Relaxed structures from a DFT study of Ca on Ir's site at the top of the slip by 1/6[11-2] on (111) in Ir (Fm-3m)

They can include metastable forms and reference structures, such as a clean host or a free molecule. Learned potentials proposed many of the starting structures, and made any amorphous part.

A guest at one site (CaIr119), relaxed in r2SCAN with the slip held:
120
Lattice="8.1569 -4.7094 0 0 9.4187 0 -0.571 1.2401 22.2693" pbc="T T T"
Ir 5.439 -1.571 1.071
Ir 1.36 0.785 1.07
Ir 4.078 0.785 1.073
Ir 6.799 0.784 1.072
Ir -0.002 3.14 1.072
Ir 2.718 3.14 1.074
Ir 5.439 3.14 1.073
Ir 1.359 5.496 1.071
Ir 4.079 5.495 1.07
Ir 6.798 5.494 1.071
Ir -0.001 7.849 1.07
Ir 2.719 7.847 1.074
Ir 4.077 -0.784 3.285
Ir 6.796 -0.783 3.295
Ir 0.001 1.571 3.284
Ir 2.719 1.569 3.297
Ir 5.435 1.571 3.282
Ir 1.36 3.923 3.284
Ir 4.078 3.923 3.283
Ir 6.8 3.925 3.294
Ir 0 6.279 3.288
Ir 2.719 6.278 3.295
Ir 5.439 6.278 3.286
Ir 1.361 8.634 3.284
Ir 6.801 -2.36 5.51
Ir 2.72 0.001 5.514
Ir 5.452 -0.006 5.487
Ir 6.794 2.348 5.504
Ir 1.36 2.356 5.515
Ir 4.079 2.354 5.512
Ir 0.007 4.706 5.507
Ir 2.721 4.724 5.488
Ir 5.431 4.71 5.505
Ir 1.357 7.069 5.511
Ir 4.079 7.073 5.506
Ir -0.016 9.409 5.482
Ir 5.438 -1.567 7.721
Ir 1.341 0.774 7.694
Ir 4.093 0.777 7.714
Ir 6.799 0.781 7.715
Ir 0.019 3.133 7.743
Ir 5.42 3.13 7.736
Ir 2.719 3.157 7.715
Ir 1.363 5.493 7.721
Ir 4.076 5.497 7.714
Ir 6.797 5.49 7.719
Ir -0.004 7.849 7.719
Ir 2.723 7.868 7.744
Ir 4.096 -0.838 9.946
Ir 6.792 -0.78 9.93
Ir -0.058 1.578 9.917
Ir 5.499 1.567 9.92
Ir 6.799 3.925 9.928
Ir 1.323 3.965 9.945
Ir 4.107 3.979 9.921
Ir 0.004 6.278 9.93
Ir 2.72 6.271 9.929
Ir 5.44 6.284 9.93
Ir 1.337 8.58 9.918
Ca 2.726 1.574 10.062
Ir 0.81 0.468 12.223
Ir 4.819 2.782 12.232
Ir 4.866 -1.913 12.27
Ir 7.599 -1.903 12.255
Ir 6.22 0.469 12.259
Ir 7.585 2.812 12.258
Ir 0.777 5.169 12.271
Ir 3.517 5.153 12.258
Ir 6.228 5.162 12.258
Ir 2.15 7.533 12.254
Ir 3.564 0.38 12.369
Ir 2.112 2.897 12.369
Ir 7.589 -3.471 14.46
Ir 3.505 -1.136 14.513
Ir 6.225 -1.119 14.47
Ir 2.149 1.24 14.464
Ir 4.879 1.249 14.488
Ir 7.581 1.244 14.472
Ir 0.769 3.605 14.515
Ir 3.519 3.599 14.488
Ir 6.229 3.596 14.469
Ir 4.869 5.943 14.472
Ir 2.144 5.952 14.469
Ir 0.789 8.309 14.461
Ir 6.228 -2.687 16.687
Ir 2.145 -0.33 16.692
Ir 4.87 -0.33 16.695
Ir 7.582 -0.329 16.689
Ir 0.787 2.023 16.692
Ir 3.507 2.025 16.688
Ir 6.228 2.029 16.696
Ir 2.149 4.382 16.696
Ir 4.872 4.38 16.696
Ir 7.585 4.379 16.685
Ir 0.787 6.737 16.686
Ir 3.505 6.731 16.689
Ir 4.867 -1.902 18.907
Ir 7.584 -1.898 18.909
Ir 0.787 0.454 18.904
Ir 3.508 0.454 18.909
Ir 6.224 0.457 18.914
Ir 2.149 2.81 18.908
Ir 4.867 2.81 18.906
Ir 7.589 2.81 18.91
Ir 0.787 5.165 18.907
Ir 3.508 5.163 18.912
Ir 6.228 5.166 18.913
Ir 2.148 7.519 18.911
Ir 7.587 -3.469 21.125
Ir 3.508 -1.115 21.126
Ir 6.227 -1.116 21.123
Ir 2.147 1.241 21.122
Ir 4.865 1.242 21.128
Ir 7.587 1.241 21.125
Ir 0.79 3.595 21.123
Ir 3.506 3.591 21.125
Ir 6.226 3.595 21.126
Ir 2.148 5.948 21.123
Ir 4.867 5.951 21.126
Ir 0.79 8.304 21.126

A guest at one site (CaIr119), relaxed in r2SCAN with the slip held:
120
Lattice="8.1569 -4.7094 0 0 9.4187 0 -0.571 1.2401 22.2693" pbc="T T T"
Ir 5.436 -1.569 1.073
Ir 1.359 0.785 1.073
Ir 4.078 0.786 1.064
Ir 6.798 0.785 1.071
Ir 0 3.139 1.064
Ir 2.719 3.138 1.064
Ir 5.44 3.14 1.076
Ir 1.359 5.493 1.074
Ir 4.079 5.495 1.07
Ir 6.798 5.494 1.063
Ir 0.001 7.849 1.063
Ir 2.717 7.848 1.064
Ir 4.093 -0.793 3.263
Ir 6.802 -0.785 3.29
Ir -0.001 1.572 3.288
Ir 2.719 1.569 3.288
Ir 5.434 1.566 3.29
Ir 1.36 3.94 3.263
Ir 4.073 3.923 3.292
Ir 6.784 3.916 3.263
Ir -0.001 6.283 3.29
Ir 2.721 6.283 3.289
Ir 5.441 6.276 3.289
Ir 1.36 8.633 3.287
Ir 6.814 -2.363 5.526
Ir 2.742 -0.013 5.472
Ir 5.438 -0.004 5.506
Ir 4.063 2.346 5.528
Ir 1.36 2.383 5.473
Ir 6.797 2.353 5.507
Ir 0.002 4.709 5.511
Ir 2.716 4.713 5.507
Ir 5.436 4.709 5.506
Ir 1.361 7.081 5.526
Ir 4.079 7.067 5.511
Ir -0.025 9.403 5.466
Ir 5.439 -1.57 7.734
Ir 4.12 0.784 7.736
Ir 6.796 0.783 7.727
Ir 5.439 3.14 7.728
Ir -0.015 3.176 7.737
Ir 2.739 3.176 7.735
Ir 1.36 5.495 7.734
Ir 4.075 5.494 7.727
Ir 6.754 5.493 7.727
Ir -0.023 7.811 7.727
Ir 2.743 7.817 7.739
Ca 1.357 0.784 7.774
Ir 4.054 -0.767 9.933
Ir 6.799 -0.784 9.947
Ir 5.454 1.57 9.936
Ir 1.365 3.896 9.932
Ir 4.088 3.94 9.937
Ir 6.811 3.932 9.912
Ir -0.008 6.271 9.934
Ir 2.72 6.279 9.947
Ir 5.428 6.277 9.933
Ir -0.051 1.579 10.014
Ir 2.782 1.607 10.01
Ir 1.343 8.584 10.011
Ir 4.868 -1.896 12.262
Ir 7.581 -1.884 12.3
Ir 3.507 0.441 12.283
Ir 0.799 0.461 12.271
Ir 6.219 0.461 12.267
Ir 2.135 2.815 12.283
Ir 4.86 2.806 12.262
Ir 7.59 2.809 12.254
Ir 0.792 5.164 12.262
Ir 3.508 5.155 12.267
Ir 6.228 5.169 12.253
Ir 2.159 7.508 12.299
Ir 7.585 -3.472 14.474
Ir 3.51 -1.119 14.484
Ir 6.225 -1.112 14.474
Ir 2.148 1.24 14.477
Ir 4.866 1.24 14.472
Ir 7.586 1.243 14.465
Ir 0.785 3.599 14.482
Ir 3.508 3.595 14.472
Ir 6.227 3.596 14.465
Ir 2.149 5.948 14.473
Ir 4.869 5.948 14.465
Ir 0.785 8.304 14.474
Ir 6.225 -2.684 16.686
Ir 2.149 -0.331 16.687
Ir 4.866 -0.327 16.691
Ir 7.584 -0.327 16.686
Ir 0.789 2.025 16.687
Ir 3.51 2.026 16.685
Ir 6.227 2.025 16.683
Ir 2.149 4.378 16.688
Ir 4.867 4.38 16.685
Ir 7.584 4.378 16.683
Ir 0.788 6.734 16.688
Ir 3.508 6.731 16.686
Ir 4.867 -1.9 18.905
Ir 7.587 -1.9 18.902
Ir 0.787 0.456 18.902
Ir 3.506 0.456 18.907
Ir 6.227 0.457 18.907
Ir 2.147 2.808 18.903
Ir 4.867 2.81 18.906
Ir 7.586 2.81 18.905
Ir 0.788 5.165 18.904
Ir 3.508 5.164 18.907
Ir 6.226 5.165 18.904
Ir 2.148 7.519 18.906
Ir 7.586 -3.469 21.121
Ir 3.509 -1.115 21.121
Ir 6.227 -1.114 21.122
Ir 2.147 1.241 21.12
Ir 4.868 1.24 21.121
Ir 7.586 1.242 21.121
Ir 0.788 3.595 21.12
Ir 3.508 3.594 21.123
Ir 6.225 3.594 21.12
Ir 4.866 5.949 21.121
Ir 2.148 5.95 21.12
Ir 0.788 8.303 21.121

A guest at one site (CaIr119), relaxed in r2SCAN with the slip held:
120
Lattice="8.1569 -4.7094 0 0 9.4187 0 -0.571 1.2401 22.2693" pbc="T T T"
Ir 4.094 0.776 1.041
Ir 1.36 5.512 1.041
Ir 6.782 5.485 1.043
Ir 5.441 -1.573 1.07
Ir 1.36 0.784 1.066
Ir 6.803 0.784 1.071
Ir -0.002 3.141 1.066
Ir 2.72 3.14 1.067
Ir 5.434 3.135 1.07
Ir 4.073 5.493 1.071
Ir -0.002 7.853 1.071
Ir 2.721 7.854 1.071
Ir -0.028 1.553 3.242
Ir 2.747 1.553 3.24
Ir 1.36 3.959 3.24
Ir 4.08 -0.785 3.289
Ir 6.812 -0.794 3.305
Ir 5.438 1.569 3.291
Ir 4.064 3.916 3.307
Ir 6.795 3.925 3.289
Ir 0 6.282 3.29
Ir 2.719 6.28 3.29
Ir 5.437 6.277 3.289
Ir 1.359 8.65 3.306
Ir 6.755 -2.354 5.518
Ir 2.742 -0.036 5.516
Ir 5.439 0 5.518
Ca 1.358 2.354 5.509
Ir 4.12 2.354 5.519
Ir 6.799 2.355 5.519
Ir -0.022 4.746 5.515
Ir 2.74 4.746 5.517
Ir 5.436 4.708 5.516
Ir 1.36 7.065 5.518
Ir 4.079 7.064 5.518
Ir -0.022 9.382 5.518
Ir 5.438 -1.566 7.74
Ir 4.063 0.791 7.723
Ir 6.795 0.783 7.74
Ir 5.438 3.142 7.74
Ir 1.358 5.479 7.723
Ir 4.08 5.493 7.74
Ir 6.811 5.502 7.724
Ir 0.002 7.847 7.741
Ir 2.717 7.848 7.74
Ir 1.358 0.758 7.787
Ir -0.023 3.151 7.788
Ir 2.747 3.157 7.79
Ir 4.072 -0.785 9.941
Ir 2.722 1.567 9.95
Ir 5.436 1.574 9.944
Ir 6.802 3.925 9.94
Ir -0.004 6.274 9.942
Ir 2.722 6.275 9.943
Ir 5.441 6.283 9.94
Ir 6.787 -0.77 9.977
Ir -0.01 1.564 9.952
Ir 1.358 3.928 9.95
Ir 4.089 3.931 9.975
Ir 1.369 8.618 9.976
Ir 4.868 -1.901 12.264
Ir 7.586 -1.898 12.275
Ir 0.79 0.454 12.274
Ir 3.509 0.455 12.271
Ir 6.224 0.453 12.266
Ir 2.146 2.809 12.265
Ir 4.869 2.81 12.273
Ir 7.584 2.81 12.264
Ir 0.79 5.166 12.27
Ir 3.508 5.166 12.273
Ir 6.228 5.166 12.261
Ir 2.144 7.519 12.266
Ir 7.585 -3.47 14.468
Ir 3.507 -1.116 14.466
Ir 6.225 -1.114 14.471
Ir 2.15 1.24 14.471
Ir 4.866 1.241 14.473
Ir 7.584 1.24 14.467
Ir 0.791 3.596 14.471
Ir 3.509 3.595 14.469
Ir 6.227 3.595 14.468
Ir 2.148 5.948 14.47
Ir 4.866 5.95 14.47
Ir 0.789 8.304 14.473
Ir 6.227 -2.684 16.683
Ir 2.149 -0.33 16.684
Ir 4.867 -0.331 16.685
Ir 7.588 -0.33 16.681
Ir 0.787 2.025 16.68
Ir 3.506 2.026 16.685
Ir 6.227 2.026 16.683
Ir 2.147 4.378 16.683
Ir 4.866 4.379 16.684
Ir 7.586 4.38 16.684
Ir 0.788 6.735 16.683
Ir 3.507 6.735 16.683
Ir 4.865 -1.901 18.901
Ir 7.586 -1.899 18.901
Ir 0.789 0.455 18.902
Ir 3.509 0.455 18.901
Ir 6.227 0.456 18.901
Ir 2.148 2.81 18.9
Ir 4.869 2.809 18.901
Ir 7.585 2.812 18.901
Ir 0.788 5.164 18.902
Ir 3.508 5.165 18.903
Ir 6.225 5.164 18.899
Ir 2.148 7.521 18.9
Ir 7.586 -3.469 21.112
Ir 3.507 -1.115 21.119
Ir 6.227 -1.114 21.113
Ir 2.147 1.24 21.112
Ir 4.867 1.24 21.123
Ir 7.586 1.24 21.112
Ir 0.788 3.595 21.123
Ir 3.507 3.596 21.113
Ir 6.226 3.594 21.12
Ir 2.148 5.949 21.113
Ir 4.868 5.95 21.123
Ir 0.789 8.304 21.124

A guest at one site (CaIr119), relaxed in r2SCAN with the slip held:
120
Lattice="8.1569 -4.7094 0 0 9.4187 0 -0.571 1.2401 22.2693" pbc="T T T"
Ir 1.333 0.769 1.024
Ir 4.105 0.77 1.023
Ir 2.72 3.171 1.024
Ir 5.441 -1.569 1.068
Ir 6.798 0.782 1.068
Ir 0.015 3.131 1.085
Ir 5.423 3.131 1.086
Ir 1.361 5.496 1.068
Ir 4.077 5.496 1.068
Ir 6.796 5.493 1.069
Ir -0.003 7.85 1.069
Ir 2.719 7.865 1.086
Ir 4.1 -0.823 3.296
Ir 6.797 -0.784 3.295
Ir -0.044 1.57 3.294
Ca 2.72 1.57 3.297
Ir 5.483 1.57 3.296
Ir 6.798 3.925 3.296
Ir 1.336 3.962 3.295
Ir 4.101 3.963 3.295
Ir 0 6.28 3.296
Ir 2.719 6.279 3.295
Ir 5.438 6.279 3.296
Ir 1.338 8.596 3.295
Ir 6.798 -2.353 5.525
Ir 5.423 0.009 5.508
Ir 6.798 2.356 5.524
Ir -0.003 4.709 5.523
Ir 2.719 4.692 5.506
Ir 5.439 4.709 5.525
Ir 1.36 7.064 5.524
Ir 4.078 7.062 5.523
Ir 0.015 9.427 5.507
Ir 2.72 -0.034 5.571
Ir 1.332 2.372 5.572
Ir 4.104 2.37 5.572
Ir 5.433 -1.569 7.738
Ir 1.361 0.785 7.742
Ir 4.079 0.783 7.744
Ir 6.793 0.789 7.739
Ir 2.718 3.141 7.744
Ir 1.358 5.49 7.738
Ir 4.079 5.489 7.739
Ir 6.801 5.498 7.739
Ir 0.005 7.849 7.739
Ir -0.018 3.148 7.768
Ir 5.458 3.151 7.766
Ir 2.718 7.831 7.767
Ir 6.796 -0.785 9.941
Ir 2.72 1.572 9.94
Ir 1.359 3.925 9.95
Ir 6.798 3.925 9.939
Ir 0.003 6.279 9.944
Ir 2.718 6.278 9.94
Ir 5.438 6.281 9.943
Ir 4.078 -0.786 9.951
Ir 0 1.566 9.951
Ir 5.438 1.57 9.951
Ir 4.079 3.924 9.952
Ir 1.358 8.635 9.952
Ir 4.867 -1.902 12.265
Ir 7.586 -1.898 12.266
Ir 0.788 0.455 12.266
Ir 3.507 0.455 12.264
Ir 6.227 0.457 12.266
Ir 2.148 2.808 12.264
Ir 4.868 2.81 12.265
Ir 7.585 2.809 12.261
Ir 0.788 5.167 12.264
Ir 3.509 5.165 12.263
Ir 6.225 5.165 12.264
Ir 2.148 7.519 12.269
Ir 7.585 -3.469 14.467
Ir 3.508 -1.114 14.468
Ir 6.227 -1.115 14.467
Ir 2.148 1.242 14.464
Ir 4.866 1.241 14.467
Ir 7.586 1.241 14.468
Ir 0.791 3.595 14.464
Ir 3.505 3.593 14.464
Ir 6.226 3.594 14.467
Ir 2.148 5.949 14.465
Ir 4.868 5.95 14.468
Ir 0.789 8.304 14.467
Ir 6.225 -2.685 16.679
Ir 2.148 -0.33 16.68
Ir 4.869 -0.33 16.679
Ir 7.586 -0.33 16.679
Ir 0.789 2.025 16.679
Ir 3.507 2.025 16.678
Ir 6.227 2.025 16.679
Ir 2.148 4.38 16.68
Ir 4.867 4.379 16.68
Ir 7.585 4.379 16.677
Ir 0.789 6.736 16.68
Ir 3.507 6.735 16.678
Ir 4.866 -1.9 18.899
Ir 7.586 -1.899 18.893
Ir 0.789 0.455 18.893
Ir 3.507 0.455 18.892
Ir 6.226 0.456 18.903
Ir 2.148 2.81 18.903
Ir 4.867 2.811 18.893
Ir 7.586 2.81 18.899
Ir 0.789 5.163 18.893
Ir 3.508 5.164 18.893
Ir 6.227 5.165 18.903
Ir 2.148 7.519 18.904
Ir 7.571 -3.479 21.091
Ir 3.509 -1.109 21.12
Ir 6.23 -1.119 21.12
Ir 2.148 1.239 21.116
Ir 4.883 1.232 21.09
Ir 7.591 1.239 21.12
Ir 0.787 3.596 21.116
Ir 3.509 3.595 21.116
Ir 6.223 3.591 21.119
Ir 4.862 5.949 21.12
Ir 2.148 5.967 21.091
Ir 0.786 8.31 21.12

A guest at one site (CaIr119), relaxed in r2SCAN with the slip held:
120
Lattice="8.1569 -4.7094 0 0 9.4187 0 -0.571 1.2401 22.2693" pbc="T T T"
Ir 5.438 -1.569 1.076
Ca 1.36 0.785 1.076
Ir 4.122 0.785 1.074
Ir 6.798 0.784 1.075
Ir 5.438 3.14 1.076
Ir -0.022 3.178 1.075
Ir 2.74 3.176 1.075
Ir 1.36 5.494 1.075
Ir 4.078 5.494 1.075
Ir 6.754 5.494 1.076
Ir -0.022 7.812 1.076
Ir 2.741 7.811 1.077
Ir 4.062 -0.776 3.286
Ir 6.795 -0.785 3.302
Ir -0.028 1.585 3.35
Ir 2.748 1.587 3.349
Ir 5.439 1.571 3.302
Ir 1.359 3.907 3.285
Ir 4.08 3.925 3.302
Ir 6.813 3.933 3.285
Ir 0.001 6.278 3.301
Ir 2.719 6.277 3.302
Ir 5.438 6.282 3.301
Ir 1.358 8.601 3.348
Ir 2.721 -0.001 5.526
Ir 5.435 0.004 5.523
Ir 1.359 2.356 5.526
Ir 6.803 2.355 5.522
Ir -0.002 4.705 5.522
Ir 2.721 4.705 5.522
Ir 5.442 4.714 5.522
Ir 1.36 7.046 5.55
Ir 4.073 7.065 5.522
Ir -0.001 9.418 5.526
Ir 6.781 -2.345 5.551
Ir 4.093 2.364 5.551
Ir 5.438 -1.569 7.736
Ir 1.359 0.785 7.735
Ir 4.079 0.784 7.747
Ir 6.797 0.785 7.74
Ir 0.001 3.139 7.745
Ir 2.719 3.14 7.747
Ir 5.437 3.139 7.736
Ir 1.36 5.495 7.736
Ir 4.078 5.494 7.739
Ir 6.798 5.494 7.745
Ir -0.001 7.849 7.746
Ir 2.719 7.85 7.746
Ir 4.075 -0.787 9.945
Ir 6.795 -0.784 9.943
Ir 0.002 1.57 9.942
Ir 2.72 1.57 9.941
Ir 5.439 1.572 9.943
Ir 1.356 3.923 9.942
Ir 4.08 3.925 9.945
Ir 6.799 3.926 9.942
Ir 0.002 6.277 9.944
Ir 2.72 6.277 9.942
Ir 5.437 6.28 9.942
Ir 1.359 8.635 9.941
Ir 4.868 -1.901 12.261
Ir 7.588 -1.901 12.258
Ir 0.787 0.456 12.258
Ir 3.506 0.458 12.264
Ir 6.227 0.456 12.261
Ir 2.151 2.809 12.261
Ir 4.866 2.809 12.263
Ir 7.586 2.81 12.262
Ir 0.788 5.164 12.261
Ir 3.505 5.164 12.261
Ir 6.226 5.165 12.26
Ir 2.149 7.52 12.262
Ir 7.586 -3.469 14.461
Ir 3.509 -1.116 14.462
Ir 6.225 -1.114 14.463
Ir 2.148 1.241 14.462
Ir 4.869 1.24 14.463
Ir 7.586 1.241 14.463
Ir 0.789 3.594 14.462
Ir 3.509 3.596 14.465
Ir 6.225 3.594 14.461
Ir 4.865 5.949 14.462
Ir 2.148 5.951 14.461
Ir 0.788 8.303 14.462
Ir 6.227 -2.685 16.67
Ir 2.147 -0.33 16.671
Ir 4.866 -0.329 16.681
Ir 7.586 -0.331 16.67
Ir 0.789 2.025 16.681
Ir 3.508 2.026 16.671
Ir 6.227 2.025 16.678
Ir 2.148 4.38 16.671
Ir 4.868 4.381 16.682
Ir 7.586 4.38 16.671
Ir 0.789 6.734 16.682
Ir 3.507 6.734 16.677
Ir 4.87 -1.904 18.9
Ir 7.584 -1.898 18.896
Ir 3.523 0.446 18.871
Ir 0.789 0.454 18.896
Ir 6.232 0.454 18.9
Ir 2.149 2.81 18.897
Ir 4.863 2.806 18.9
Ir 7.584 2.815 18.9
Ir 0.788 5.182 18.871
Ir 3.502 5.164 18.9
Ir 6.211 5.156 18.871
Ir 2.15 7.525 18.9
Ir 7.559 -3.486 21.072
Ir 3.509 -1.115 21.118
Ir 6.242 -1.124 21.135
Ir 2.175 1.225 21.072
Ir 4.867 1.238 21.118
Ir 7.587 1.242 21.118
Ir 0.789 3.626 21.072
Ir 3.493 3.586 21.136
Ir 6.224 3.595 21.117
Ir 4.866 5.948 21.118
Ir 2.147 5.951 21.118
Ir 0.788 8.322 21.136
